Relaxed point defects in In6WO12 (R-3)

Each is one defect in a periodic cell, named by the atoms that it adds and removes. Nearby atoms may have rearranged, and its site needn't be the most stable one. Unless it was free, the lattice is the bulk crystal's, which may come from another functional.

One interstitial Cl atom (ClIn24O48W4, charge +2, atomic moments summing to 0.9 μB), loosely relaxed in HSE06:
77
Lattice="-4.7587 -8.2424 0 4.7587 -8.2424 0 0 -5.4949 11.9346" pbc="T T T"
W 4.746 -8.249 0.005
In 1.34 -9.227 0.206
In 0.908 -13.099 0.292
In -2.273 -10.725 0.289
O -1.115 -12.618 0.538
O 1.999 -11.171 0.52
O -0.877 -9.202 0.532
O 3.155 -8.094 1.046
O 0.931 -15.186 1.085
O -4.087 -9.686 1.086
O -0.886 -6.818 1.899
O 1.61 -5.587 1.875
O -0.685 -4.035 1.925
O 1.166 -9.371 2.39
O 0.893 -12.793 2.46
O -2.002 -10.813 2.464
In -1.292 -12.732 2.729
In 2.259 -11.258 2.739
In -0.834 -8.92 2.724
W 0.062 -5.498 2.952
In 2.555 -7.987 3.145
In 1.389 -14.722 3.176
In -3.903 -10.283 3.19
O -0.885 -14.658 3.462
O 3.617 -9.875 3.568
O -2.693 -8.39 3.622
O 0.776 -6.919 4.011
O -1.557 -5.459 4.024
O 0.881 -4.179 4.049
O -0.346 -9.525 4.793
O -0.984 -12.212 4.905
O 1.7 -11.31 4.917
O 0.958 -14.343 5.353
O -3.865 -10.048 5.386
O 2.802 -8.046 5.41
In -1.112 -14.302 5.575
In -2.128 -8.94 5.684
In 3.521 -9.935 5.788
W 0.185 -11.083 5.941
In 2.758 -13.461 6.076
In 0.884 -7.615 6.132
In -3.399 -11.92 6.165
O -1.113 -7.228 6.482
O -2.864 -13.877 6.555
O 3.924 -11.847 6.558
Cl 1.07 -15.591 6.769
O -1.614 -10.689 6.917
O 0.978 -9.683 6.996
O 0.596 -12.34 7.16
O -0.913 -17.703 7.942
O -0.679 -14.976 7.951
O 1.588 -16.718 8.075
O 2.777 -13.595 8.327
O -3.621 -12.021 8.412
O 0.871 -7.327 8.399
In -2.655 -13.958 8.778
In 3.877 -11.735 8.767
In -1.298 -7.261 8.774
In -2.107 -10.766 9.094
In 1.274 -9.257 9.134
W -0.12 -16.601 9.229
In 0.88 -13.1 9.186
O -1.141 -12.679 9.475
O 2.003 -11.159 9.489
O -0.865 -9.191 9.495
O 0.897 -15.193 10.009
O 0.57 -17.981 10.146
O -1.681 -16.257 10.084
O -3.188 -13.847 10.875
O 4.069 -12.292 10.878
O -0.905 -6.821 10.877
O -2.002 -10.851 11.334
O 0.876 -12.817 11.364
O 1.136 -9.354 11.368
In -1.34 -12.78 11.727
In 2.231 -11.269 11.72
In -0.871 -8.979 11.734

One interstitial Cl atom (ClIn24O48W4, charge +1), loosely relaxed in HSE06:
77
Lattice="-4.7587 -8.2424 0 4.7587 -8.2424 0 0 -5.4949 11.9346" pbc="T T T"
In 0.876 -13.042 0.22
In 1.338 -9.218 0.208
In -2.307 -10.738 0.327
O 1.994 -11.152 0.526
O -0.89 -9.202 0.532
O -1.13 -12.629 0.553
O 3.171 -8.103 1.05
O 0.909 -15.165 1.066
O -4.083 -9.679 1.081
O -0.859 -6.812 1.876
O 1.624 -5.601 1.867
O -0.668 -4.014 1.941
O 0.882 -12.778 2.429
O 1.173 -9.366 2.389
O -1.999 -10.825 2.474
In 2.26 -11.268 2.743
In -0.831 -8.923 2.704
In -1.302 -12.75 2.759
W 0.079 -5.51 2.952
In 1.382 -14.701 3.152
In -3.912 -10.299 3.175
In 2.561 -7.99 3.161
O -0.891 -14.668 3.477
O 3.611 -9.881 3.571
O -2.687 -8.383 3.574
O 0.783 -6.929 4.014
O -1.516 -5.445 4.002
O 0.936 -4.193 4.028
O -0.349 -9.567 4.752
O -1.007 -12.216 4.928
O 1.692 -11.31 4.936
O 1.018 -14.281 5.224
O -3.847 -10.07 5.35
O 2.837 -8.063 5.429
In -0.996 -14.333 5.641
In -2.101 -8.921 5.627
In 3.565 -9.954 5.801
W 0.178 -11.085 5.946
In 2.775 -13.511 6.067
In -3.346 -11.934 6.141
In 0.954 -7.592 6.176
O -2.799 -13.888 6.536
O 3.952 -11.89 6.518
O -1.03 -7.217 6.486
Cl 1.138 -15.672 6.731
O -1.638 -10.637 6.921
O 0.949 -9.69 7.006
O 0.52 -12.369 7.164
O -0.929 -17.787 7.957
O 1.535 -16.628 8.069
O -0.891 -15.096 8.097
O 2.761 -13.582 8.325
O -3.618 -12.057 8.387
O 0.891 -7.333 8.435
In 3.886 -11.681 8.735
In -2.605 -13.955 8.777
In -1.261 -7.232 8.767
In -2.2 -10.714 9.119
W -0.244 -16.492 9.201
In 0.879 -13.074 9.204
In 1.232 -9.278 9.16
O -1.13 -12.6 9.499
O 1.99 -11.167 9.493
O -0.9 -9.168 9.495
O 0.646 -17.927 10.052
O 0.829 -15.158 10.054
O -1.729 -16.439 10.209
O -3.17 -13.851 10.877
O 4.072 -12.29 10.854
O -0.906 -6.807 10.873
O 0.881 -12.81 11.387
O -2.011 -10.838 11.37
O 1.088 -9.39 11.4
In -1.334 -12.769 11.717
In 2.226 -11.26 11.718
In -0.893 -8.971 11.744
W 4.749 -13.718 11.929

One interstitial Cl atom (ClIn24O48W4, atomic moments summing to 0.9 μB), loosely relaxed in HSE06:
77
Lattice="-4.7587 -8.2424 0 4.7587 -8.2424 0 0 -5.4949 11.9346" pbc="T T T"
In 0.757 -12.984 0.11
In -2.161 -10.759 0.223
In 1.217 -9.188 0.243
O 2.078 -11.089 0.548
O -1.255 -12.801 0.599
O -1.048 -9.019 0.642
O 3.115 -8.141 0.949
O 0.88 -15.158 0.998
O -4.04 -9.674 1.019
O -1.086 -6.689 1.912
O -0.574 -4.028 1.862
O 1.55 -5.856 1.96
O 0.815 -12.784 2.337
O -1.983 -10.871 2.403
O 1.072 -9.298 2.412
In 2.192 -11.301 2.682
In -1.367 -12.809 2.777
In -0.931 -8.891 2.783
In 2.516 -7.92 3.043
W -0.043 -5.508 2.952
In 1.357 -14.687 3.102
In -3.875 -10.312 3.105
O 3.613 -9.905 3.32
O -0.839 -14.706 3.487
O -2.822 -8.389 3.509
O -1.707 -5.221 3.988
O 0.912 -4.194 4.001
O 0.464 -6.933 4.083
O 1.498 -11.058 4.777
O -0.775 -9.562 4.836
O -0.985 -12.359 4.877
O 2.69 -8.133 5.234
O -3.947 -10.069 5.321
O 1.112 -14.879 5.417
In 3.386 -10.139 5.403
In -0.87 -14.493 5.71
In -2.604 -8.559 5.765
W -0.059 -10.99 5.887
In 2.556 -13.498 6.111
In -3.428 -12.02 6.095
In 0.85 -7.587 6.136
O 3.881 -11.919 6.422
O -2.714 -13.987 6.489
O -1.171 -7.197 6.506
O 0.672 -12.415 6.921
O -1.718 -10.862 6.913
O 0.71 -9.689 6.997
Cl -1.276 -17.56 7.715
O 1.542 -16.656 7.944
O -0.488 -14.879 8.128
O 2.77 -13.542 8.289
O -3.646 -12.209 8.288
O 0.876 -7.332 8.363
In -2.507 -14.039 8.728
In -1.32 -7.23 8.725
In 3.913 -11.773 8.759
In 0.835 -12.978 9.029
In -2.277 -10.731 9.024
In 1.201 -9.26 9.146
W 0.233 -16.291 9.276
O -1.154 -12.545 9.442
O 1.969 -11.166 9.457
O -0.93 -9.193 9.452
O 0.528 -18.177 9.71
O 1.442 -15.057 9.943
O -1.621 -16.199 9.971
O -3.177 -13.763 10.791
O 4 -12.332 10.83
O -0.735 -6.866 10.799
O 0.008 -16.406 11.244
O 0.741 -12.816 11.329
O -2.111 -10.757 11.314
O 1.147 -9.354 11.343
In -1.449 -12.68 11.693
In 2.156 -11.364 11.696
In -0.865 -8.946 11.682
W 0.017 -5.517 11.885

One interstitial Cl atom (ClIn24O48W4, charge -1), relaxed in HSE06:
77
Lattice="-4.7587 -8.2424 0 4.7587 -8.2424 0 0 -5.4949 11.9346" pbc="T T T"
In 0.784 -12.9 0.138
In -2.065 -10.779 0.139
In 1.229 -9.24 0.233
O -1.251 -12.842 0.611
O -1.053 -9.002 0.627
O 2.22 -11.066 0.66
O 0.863 -15.154 0.996
O -4.025 -9.684 0.986
O 3.127 -8.158 0.957
O -1.111 -6.661 1.914
O -0.431 -4.024 1.868
O 1.563 -5.936 1.979
O 0.807 -12.775 2.347
O -1.965 -10.879 2.367
O 1.061 -9.293 2.417
In 2.208 -11.319 2.741
In -1.373 -12.816 2.787
In -0.942 -8.904 2.77
W -0.023 -5.519 2.944
In 2.521 -7.921 3.028
In 1.352 -14.693 3.09
In -3.865 -10.343 3.062
O 3.637 -9.907 3.322
O -0.835 -14.708 3.498
O -2.831 -8.4 3.494
O -1.72 -5.155 3.96
O 0.962 -4.219 4.013
O 0.422 -6.927 4.113
O 1.508 -11.036 4.788
O -0.786 -9.578 4.824
O -0.965 -12.362 4.879
O 2.676 -8.129 5.222
O -3.937 -10.081 5.31
O 1.114 -14.884 5.401
In 3.396 -10.128 5.397
In -0.86 -14.5 5.745
In -2.633 -8.57 5.793
W -0.067 -10.981 5.893
In 2.556 -13.495 6.097
In -3.428 -12.029 6.104
In 0.831 -7.574 6.144
O 3.881 -11.913 6.413
O -2.708 -13.988 6.494
O -1.211 -7.21 6.482
O 0.679 -12.409 6.906
O -1.714 -10.854 6.915
O 0.721 -9.677 6.989
Cl -1.234 -17.523 7.685
O 1.548 -16.713 8.05
O -0.449 -14.848 8.119
O 2.766 -13.547 8.267
O -3.642 -12.2 8.286
O 0.788 -7.296 8.322
In -2.497 -14.084 8.746
In -1.395 -7.257 8.73
In 3.904 -11.787 8.757
In 0.814 -13.006 9.016
In -2.309 -10.695 9.029
In 1.226 -9.211 9.135
W 0.13 -16.318 9.391
O -1.169 -12.522 9.443
O 1.959 -11.158 9.422
O -0.903 -9.211 9.468
O 0.415 -18.222 9.738
O -1.774 -16.095 9.853
O 1.372 -15.016 9.932
O -3.188 -13.721 10.784
O 3.953 -12.377 10.812
O -0.742 -6.871 10.787
O 0.081 -16.441 11.304
O 0.74 -12.822 11.349
O -2.117 -10.726 11.324
O 1.188 -9.371 11.34
In -1.444 -12.66 11.672
In 2.16 -11.38 11.672
In -0.805 -8.927 11.688
W 0.018 -5.519 11.884

One interstitial N atom (In24NO48W4, charge -3), loosely relaxed in r2SCAN:
77
Lattice="-4.7587 -8.2424 0 4.7587 -8.2424 0 0 -5.4949 11.9346" pbc="T T T"
W -0.004 -16.456 0.071
In 0.882 -13.073 0.15
In -2.266 -10.665 0.16
In 1.38 -9.133 0.17
O -1.093 -12.563 0.569
O 1.939 -11.09 0.572
O -0.856 -9.199 0.59
O 3.248 -7.71 1.098
O -3.558 -7.147 1.061
O 0.316 -1.51 1.1
O -0.838 -6.821 2.004
O 1.611 -5.475 1.994
O -0.772 -4.005 2.012
O 1.054 -13.006 2.27
O -2.288 -10.83 2.296
O 1.239 -9.043 2.31
In -1.231 -12.613 2.801
In 2.052 -11.198 2.813
In -0.826 -9.096 2.833
W -0.003 -5.455 3.066
In 1.415 -14.771 3.251
In -4.029 -10.278 3.266
In 2.601 -7.822 3.274
O 0.016 -11.011 3.528
O -0.792 -14.536 3.597
O 3.497 -9.831 3.607
O -2.751 -8.477 3.558
O 0.836 -6.769 4.136
O -1.586 -5.473 4.136
O 0.751 -4.064 4.143
O -1.312 -12.251 5.097
O 1.776 -11.376 5.109
N -0.501 -9.192 5.115
O 1.128 -14.879 5.461
O -3.953 -9.965 5.493
O 2.827 -8.002 5.489
W -0.032 -10.883 5.643
In -0.848 -14.306 5.899
In 3.347 -9.994 5.905
In -2.501 -8.495 5.864
In 2.468 -13.354 6.217
In -3.344 -11.902 6.214
In 0.831 -7.597 6.201
O -2.834 -13.906 6.624
O 3.965 -11.925 6.623
O -1.152 -6.983 6.634
O 0.499 -12.599 7.008
O -1.605 -10.663 7.037
O 1.172 -9.772 7.031
O -0.829 -17.821 7.976
O 1.603 -16.504 7.952
O -0.764 -15.059 7.963
O 2.749 -13.494 8.505
O -3.581 -12.06 8.489
O 0.835 -7.325 8.468
In -2.588 -14.006 8.797
In 3.919 -11.672 8.807
In -1.349 -7.198 8.802
W 0.008 -16.451 9.002
In 0.82 -12.955 9.129
In -2.139 -10.684 9.143
In 1.32 -9.246 9.14
O -1.173 -12.641 9.603
O 2.021 -11.134 9.603
O -0.864 -9.113 9.587
O 0.798 -17.859 10.051
O -1.605 -16.431 10.055
O 0.836 -15.069 10.052
O -0.477 -20.367 10.928
O 3.636 -14.9 10.918
O -3.172 -14.104 10.912
O 0.851 -12.72 11.431
O -1.942 -10.813 11.426
O 1.096 -9.329 11.429
In -1.365 -12.76 11.858
In 2.24 -11.232 11.85
In -0.886 -8.88 11.853

One interstitial N atom (In24NO48W4, charge -1), loosely relaxed in r2SCAN:
77
Lattice="-4.7587 -8.2424 0 4.7587 -8.2424 0 0 -5.4949 11.9346" pbc="T T T"
W 0.024 -16.437 0.002
In 0.875 -13.001 0.187
In -2.17 -10.706 0.168
In 1.4 -9.199 0.183
O 2.02 -11.144 0.525
O -0.839 -9.162 0.537
O -1.118 -12.641 0.564
O -4.043 -9.682 1.02
O 0.904 -15.119 1.061
O 3.18 -8.083 1.077
O -0.96 -6.751 1.88
O 1.601 -5.677 1.904
O -0.612 -3.959 1.935
O 0.863 -12.746 2.425
O -1.989 -10.826 2.406
O 1.143 -9.338 2.411
In -0.863 -8.922 2.736
In -1.355 -12.76 2.789
In 2.236 -11.244 2.783
W 0.021 -5.493 2.976
In -3.915 -10.333 3.097
In 1.347 -14.649 3.158
In 2.547 -7.954 3.177
O -2.783 -8.369 3.43
O -0.863 -14.667 3.516
O 3.627 -9.849 3.511
O 0.614 -6.999 4.015
O -1.581 -5.285 4.029
O 0.997 -4.251 4.026
O -0.729 -9.56 4.827
O -0.892 -12.314 4.881
O 1.625 -11.061 4.897
O 1.149 -14.762 5.334
O -3.885 -10.099 5.272
O 2.767 -8.052 5.401
In -2.548 -8.49 5.58
In -0.856 -14.403 5.79
In 3.451 -9.975 5.787
W 0.011 -10.966 5.941
In 2.579 -13.448 6.173
In -3.391 -11.937 6.164
In 0.856 -7.506 6.152
O -2.801 -13.881 6.463
O 3.936 -11.9 6.513
O -1.176 -7.162 6.5
O 0.734 -12.404 6.997
O -1.598 -10.895 6.994
O 0.794 -9.607 6.985
N 1.058 -16.707 7.439
O -1.31 -17.742 7.95
O -0.717 -14.872 7.914
O 2.807 -13.572 8.387
O -3.6 -12.06 8.411
O -2.719 -8.663 8.43
O 0.885 -7.258 8.353
In -2.502 -13.995 8.754
In 3.904 -11.605 8.759
In -1.168 -7.216 8.817
W 0 -16.467 8.986
In 0.879 -13.062 9.112
In -2.121 -10.684 9.139
In 1.485 -9.208 9.09
O -1.096 -12.574 9.517
O 1.964 -11.202 9.518
O -0.637 -9.225 9.571
O 0.427 -18.032 10.006
O -1.684 -16.15 9.972
O 0.937 -15.155 9.997
O -3.164 -13.794 10.862
O 4.05 -12.306 10.86
O -0.934 -6.808 10.913
O 0.874 -12.807 11.396
O -2.008 -10.792 11.367
O 1.213 -9.361 11.43
In -1.311 -12.736 11.708
In 2.224 -11.267 11.721
In -0.796 -8.929 11.732

One interstitial N atom (In24NO48W4, charge +1, atomic moments summing to 1.6 μB), loosely relaxed in r2SCAN:
77
Lattice="-4.7587 -8.2424 0 4.7587 -8.2424 0 0 -5.4949 11.9346" pbc="T T T"
W 4.697 -8.279 0.015
In -2.261 -10.687 0.207
In 1.316 -9.244 0.213
In 0.93 -13.122 0.306
O -1.101 -12.651 0.53
O 1.984 -11.175 0.541
O -0.85 -9.211 0.565
O 0.943 -15.209 1.044
O -4.153 -9.74 1.077
O 3.138 -8.106 1.068
O 1.564 -5.626 1.878
O -0.679 -4.029 1.941
O -0.968 -6.825 1.973
O -2.004 -10.819 2.421
O 1.127 -9.373 2.432
O 0.89 -12.812 2.458
In -1.333 -12.738 2.705
In 2.238 -11.27 2.789
In -0.868 -8.942 2.812
W 0.019 -5.483 2.993
In 1.424 -14.728 3.146
In -3.9 -10.305 3.198
In 2.526 -8.001 3.181
O -0.879 -14.673 3.377
O 3.623 -9.875 3.545
O -2.783 -8.435 3.542
O 0.722 -6.939 4.045
O -1.566 -5.326 4.062
O 0.963 -4.184 4.052
O -0.885 -12.254 4.859
O 1.608 -11.1 4.875
O -0.652 -9.446 4.938
O 1.098 -14.79 5.325
O -3.919 -10.042 5.437
O 2.814 -8.037 5.418
In -0.968 -14.342 5.46
In 3.403 -10.002 5.785
In -2.584 -8.495 5.768
W 0.032 -10.947 5.957
In 2.517 -13.454 6.146
In -3.418 -11.945 6.175
In 0.847 -7.535 6.158
O -2.751 -13.885 6.536
O 3.889 -11.936 6.519
O -1.18 -7.122 6.521
O -1.586 -10.848 7.019
O 0.982 -9.576 6.996
O 0.802 -12.219 7.079
O -0.128 -14.407 7.547
O -0.872 -17.863 7.935
O 1.537 -16.654 7.927
N -0.941 -15.171 8.059
O 2.724 -13.604 8.408
O -3.645 -12.053 8.416
O 0.793 -7.293 8.42
In 3.839 -11.761 8.727
In -1.4 -7.306 8.739
In -2.758 -13.939 8.837
In -2.096 -10.802 9.149
In 1.318 -9.212 9.138
W 0.068 -16.763 9.17
In 0.879 -13.003 9.199
O -1.155 -12.705 9.508
O 1.986 -11.143 9.524
O -0.862 -9.203 9.498
O 0.844 -15.253 10.011
O 0.77 -18.128 10.124
O -1.568 -16.546 10.073
O 4.098 -12.339 10.844
O -3.133 -14.002 10.937
O -0.963 -6.829 10.863
O 0.873 -12.826 11.386
O -1.929 -10.859 11.41
O 1.128 -9.343 11.386
In 2.213 -11.253 11.73
In -1.36 -12.806 11.778
In -0.861 -8.943 11.756

One interstitial N atom (In24NO48W4, charge +3), loosely relaxed in r2SCAN:
77
Lattice="-4.7587 -8.2424 0 4.7587 -8.2424 0 0 -5.4949 11.9346" pbc="T T T"
In -2.211 -10.726 0.196
In 1.373 -9.176 0.208
In 0.89 -13.142 0.294
O -1.106 -12.636 0.54
O 1.956 -11.164 0.516
O -0.841 -9.201 0.491
O 3.105 -8.027 0.989
O 0.921 -15.243 1.11
O 0.572 -1.514 1.06
O -0.864 -6.833 1.925
O 1.638 -5.694 1.963
O -0.727 -4.059 1.964
O -2.014 -10.812 2.389
O 1.111 -9.323 2.41
O 0.866 -12.826 2.481
In 2.15 -11.204 2.746
In -0.902 -8.945 2.729
In -1.37 -12.757 2.764
In 2.48 -7.819 2.994
W -0.032 -5.49 3.005
In 1.314 -14.743 3.221
In -3.914 -10.28 3.158
O 3.565 -9.754 3.514
O -2.769 -8.422 3.547
O -0.893 -14.675 3.628
O 0.883 -4.15 4.036
O 0.807 -6.96 4.106
O -1.536 -5.482 4.113
O -1.015 -12.165 4.84
O 1.631 -11.215 4.923
O -0.605 -9.477 4.867
O 1.113 -14.847 5.426
O -3.905 -10.073 5.39
In 3.451 -10.218 5.577
In -0.788 -14.124 5.741
In -2.622 -8.502 5.769
W -0.031 -10.875 5.937
O 2.947 -8.127 5.959
In -3.378 -11.961 6.14
In 2.495 -13.452 6.186
In 0.776 -7.449 6.162
O -2.727 -13.893 6.534
O -1.219 -7.161 6.541
O 3.921 -11.972 6.588
O 0.528 -12.558 6.96
O -1.607 -10.789 7.009
O 0.891 -9.689 7.045
N -1.705 -16.397 7.364
O -0.901 -17.56 7.662
O -0.864 -15.333 7.727
O 1.583 -16.647 7.945
O 2.701 -13.591 8.416
O -3.605 -12.054 8.393
O 0.744 -7.234 8.408
In -2.657 -13.982 8.78
In 3.909 -11.84 8.802
In -1.373 -7.276 8.766
In 0.877 -12.853 9.112
In -2.123 -10.775 9.144
W 0.163 -16.55 9.182
In 1.306 -9.149 9.162
O 2.074 -11.069 9.45
O -1.146 -12.717 9.464
O -0.868 -9.192 9.523
O 0.644 -18.065 10.021
O -1.556 -16.388 9.953
O 0.894 -15.127 9.995
O -3.16 -13.956 10.891
O 4.15 -12.265 10.885
O -1.001 -6.791 10.877
O 0.868 -12.767 11.315
O -2.001 -10.863 11.377
O 1.141 -9.34 11.38
In -1.316 -12.782 11.732
In 2.244 -11.272 11.752
In -0.869 -8.937 11.762
W 0.009 -5.532 11.93

One interstitial N atom (In24NO48W4, charge +5), loosely relaxed in r2SCAN:
77
Lattice="-4.7587 -8.2424 0 4.7587 -8.2424 0 0 -5.4949 11.9346" pbc="T T T"
W -0.009 -0.075 0.035
In -2.247 -10.688 0.184
In 0.895 -13.183 0.325
In 1.345 -9.142 0.289
O -1.118 -12.606 0.504
O 1.983 -11.147 0.524
O -0.846 -9.211 0.503
O 3.091 -8.004 0.992
O 0.969 -15.282 1.106
O 0.457 -1.54 1.116
O -0.872 -6.867 1.97
O 1.606 -5.683 1.975
O -0.75 -4.085 1.98
O -2.079 -10.791 2.37
O 1.085 -9.309 2.439
O 0.848 -12.847 2.457
In -1.388 -12.726 2.682
In 2.11 -11.205 2.708
In -0.942 -8.959 2.742
In 2.476 -7.798 3.002
W -0.063 -5.486 3.003
In 1.302 -14.756 3.228
In -3.96 -10.291 3.222
O -0.91 -14.608 3.604
O 3.507 -9.758 3.562
O -2.818 -8.45 3.596
O 0.864 -6.953 4.143
O -1.546 -5.548 4.147
O 0.825 -4.139 4.074
O -1.089 -11.986 4.781
O 1.547 -11.384 4.843
O -0.588 -9.38 4.895
O 1.027 -14.857 5.459
O -4.004 -10.081 5.498
In -0.798 -13.893 5.634
In 3.255 -10.371 5.556
In -2.672 -8.519 5.774
O -1.521 -16.281 5.866
W -0.056 -10.821 5.911
In 0.71 -7.463 6.127
In 2.434 -13.496 6.198
In -3.487 -11.998 6.154
O -2.678 -13.894 6.565
O -1.283 -7.198 6.595
O 3.852 -12.014 6.655
O 1.228 -9.618 6.803
N -1.051 -16.335 7.018
O 0.495 -12.494 6.958
O -1.468 -10.647 7.087
O -0.921 -17.464 7.594
O -0.661 -15.315 7.623
O 1.498 -16.696 7.999
O 0.819 -7.317 8.312
O 2.628 -13.65 8.443
O -3.606 -12.034 8.382
In -2.736 -13.98 8.835
In -1.367 -7.308 8.771
In 3.898 -11.97 8.854
In 0.851 -12.821 9.126
In 1.276 -9.202 9.136
In -2.108 -10.814 9.19
W 0.221 -16.56 9.341
O 2.096 -11.064 9.407
O -1.169 -12.775 9.454
O -0.861 -9.21 9.504
O -1.572 -16.318 9.804
O 0.622 -18.098 10.122
O 0.98 -15.185 10.145
O -0.928 -6.784 10.829
O -3.137 -14.031 10.939
O 4.158 -12.273 10.918
O 0.848 -12.742 11.31
O 1.149 -9.309 11.347
O -1.98 -10.867 11.382
In -1.338 -12.794 11.766
In 2.239 -11.268 11.76
In -0.862 -8.934 11.773

One interstitial N atom (In24NO48W4, charge -2, atomic moments summing to 0.8 μB), loosely relaxed in r2SCAN:
77
Lattice="-4.7587 -8.2424 0 4.7587 -8.2424 0 0 -5.4949 11.9346" pbc="T T T"
W -0.009 -16.439 0.056
In 0.884 -13.058 0.199
In -2.264 -10.666 0.167
In 1.382 -9.141 0.162
O -1.097 -12.574 0.578
O 1.948 -11.094 0.581
O -0.857 -9.191 0.565
O 3.229 -7.76 1.097
O -3.629 -7.03 1.07
O 0.395 -1.482 1.098
O -0.842 -6.83 1.99
O 1.607 -5.48 1.985
O -0.776 -4.006 2.019
O -2.235 -10.816 2.315
O 1.222 -9.08 2.313
O 0.966 -12.89 2.377
In -1.257 -12.61 2.84
In 2.052 -11.149 2.827
In -0.857 -9.009 2.782
W 0.003 -5.45 3.062
In 1.39 -14.729 3.25
In -4.008 -10.28 3.245
In 2.582 -7.83 3.257
O -0.802 -14.566 3.587
O 3.516 -9.823 3.603
O -2.771 -8.447 3.559
O -0.047 -10.876 3.696
O 0.837 -6.777 4.127
O -1.574 -5.501 4.127
O 0.776 -4.074 4.133
O -1.248 -12.356 5.11
O 1.806 -11.422 5.103
N -0.475 -9.217 5.099
O 1.13 -14.861 5.484
O -3.942 -9.991 5.479
O 2.827 -8.034 5.489
W 0.002 -10.99 5.709
In -2.523 -8.508 5.848
In -0.864 -14.378 5.89
In 3.377 -10.014 5.88
In 2.508 -13.378 6.202
In -3.341 -11.925 6.209
In 0.856 -7.578 6.199
O -2.835 -13.921 6.627
O 3.981 -11.935 6.615
O -1.142 -7.05 6.606
O 0.535 -12.505 7.033
O -1.589 -10.685 7.012
O 1.076 -9.749 7.013
O 1.594 -16.542 7.943
O -0.867 -17.808 7.96
O -0.736 -15.032 7.969
O 2.743 -13.521 8.459
O -3.58 -12.054 8.475
O 0.839 -7.317 8.471
In -2.573 -14.004 8.804
In 3.915 -11.673 8.792
In -1.353 -7.22 8.793
W 0.005 -16.465 9.008
In 0.829 -12.966 9.142
In -2.147 -10.681 9.145
In 1.319 -9.241 9.144
O -1.166 -12.625 9.591
O 2.022 -11.133 9.583
O -0.867 -9.119 9.582
O -1.61 -16.414 10.05
O 0.856 -15.082 10.041
O 0.77 -17.866 10.061
O -0.52 -20.398 10.902
O 3.658 -14.915 10.922
O -3.158 -14.045 10.927
O 0.858 -12.727 11.42
O -1.955 -10.799 11.43
O 1.101 -9.33 11.426
In -1.36 -12.746 11.834
In 2.235 -11.231 11.838
In -0.88 -8.886 11.847

One interstitial N atom (In24NO48W4, atomic moments summing to 0.8 μB), loosely relaxed in r2SCAN:
77
Lattice="-4.7587 -8.2424 0 4.7587 -8.2424 0 0 -5.4949 11.9346" pbc="T T T"
In 0.878 -13.005 0.205
In -2.209 -10.717 0.217
In 1.399 -9.19 0.201
O 2.007 -11.145 0.526
O -0.855 -9.173 0.532
O -1.124 -12.639 0.555
O 0.929 -15.132 1.049
O -4.066 -9.696 1.018
O 3.192 -8.068 1.075
O -0.939 -6.764 1.88
O 1.608 -5.669 1.905
O -0.622 -3.975 1.927
O 0.858 -12.753 2.43
O -1.994 -10.83 2.419
O 1.156 -9.333 2.409
In -0.852 -8.931 2.72
In -1.359 -12.765 2.793
In 2.236 -11.249 2.778
W 0.023 -5.496 2.971
In -3.92 -10.334 3.109
In 1.35 -14.653 3.159
In 2.558 -7.954 3.182
O -2.771 -8.373 3.417
O -0.852 -14.665 3.526
O 3.624 -9.859 3.522
O 0.644 -6.981 4.026
O -1.577 -5.307 4.029
O 0.988 -4.231 4.02
O -0.681 -9.547 4.818
O -0.921 -12.303 4.901
O 1.625 -11.095 4.902
O 1.163 -14.775 5.347
O -3.869 -10.077 5.294
O 2.79 -8.058 5.415
In -2.485 -8.494 5.53
In -0.845 -14.414 5.788
In 3.456 -9.989 5.783
W 0.021 -10.976 5.943
In -3.368 -11.934 6.139
In 0.875 -7.522 6.145
In 2.582 -13.446 6.16
O -2.782 -13.88 6.485
O 3.945 -11.91 6.512
O -1.154 -7.174 6.522
O 0.715 -12.411 7.008
O -1.6 -10.837 7
O 0.832 -9.622 6.988
N 1.029 -16.664 7.372
O -0.686 -14.889 7.938
O -1.253 -17.767 7.966
O 1.925 -16.795 8.35
O 2.792 -13.585 8.384
O -3.597 -12.028 8.405
O 0.937 -7.278 8.366
In -2.514 -13.954 8.73
In 3.896 -11.628 8.748
In -1.121 -7.189 8.807
W -0.073 -16.457 9.06
In 0.877 -13.058 9.125
In -2.112 -10.698 9.138
In 1.443 -9.241 9.084
O -1.101 -12.579 9.513
O 1.963 -11.205 9.516
O -0.715 -9.185 9.528
O 0.455 -17.998 10.017
O -1.672 -16.222 10.019
O 0.866 -15.146 10.035
O -3.169 -13.828 10.843
O 4.063 -12.3 10.85
O -0.958 -6.801 10.902
O 0.87 -12.805 11.396
O -2.009 -10.794 11.351
O 1.186 -9.36 11.393
In -1.323 -12.743 11.716
In 2.22 -11.267 11.726
In -0.815 -8.916 11.732
W 0.023 -21.929 11.931
